Relaxed crystal structures

Zr36B (P-3m1), no spin, relaxed in r2SCAN:
{"group": "P-3m1", "cell": {"a": 9.766, "c": 10.382}, "sites": [["B", "1a", 0, 0, 0], ["Zr", "6i", 0.1123, 0.8877, 0.1317], ["Zr", "6i", 0.4441, 0.5559, 0.1262], ["Zr", "6i", 0.7767, 0.2233, 0.1274], ["Zr", "6i", 0.112, 0.888, 0.624], ["Zr", "6i", 0.445, 0.555, 0.6259], ["Zr", "6i", 0.7764, 0.2236, 0.6232]]}

LiSc7Hf40 (P-62m), no spin, relaxed in r2SCAN:
{"group": "P-62m", "cell": {"a": 11.11, "c": 10.062}, "sites": [["Li", "1a", 0, 0, 0], ["Sc", "1b", 0, 0, 0.5], ["Sc", "3f", 0.4987, 0, 0], ["Sc", "3g", 0.5001, 0, 0.5], ["Hf", "2c", "1/3", "2/3", 0], ["Hf", "2d", "1/3", "2/3", 0.5], ["Hf", "6j", 0.1684, 0.332, 0], ["Hf", "6k", 0.1658, 0.3323, 0.5], ["Hf", "6i", 0.1667, 0, 0.2487], ["Hf", "6i", 0.6681, 0, 0.2508], ["Hf", "12l", 0.17, 0.4996, 0.2497]]}

Hf3P (P42/n), no spin, relaxed in r2SCAN:
{"group": "P4_2/n", "origin": 2, "cell": {"a": 10.676, "c": 5.296}, "sites": [["Hf", "8g", 0.1655, 0.6427, 0.7182], ["Hf", "8g", 0.112, 0.2775, 0.5293], ["Hf", "8g", 0.0689, 0.5343, 0.2387], ["P", "8g", 0.0446, 0.2906, 0.0363]]}

ScHf5 (P-62m), relaxed in BEEF-vdW:
{"group": "P-62m", "cell": {"a": 5.566, "c": 5.054}, "sites": [["Sc", "1a", 0, 0, 0], ["Hf", "2c", "1/3", "2/3", 0], ["Hf", "3g", 0.3381, 0, 0.5]]}
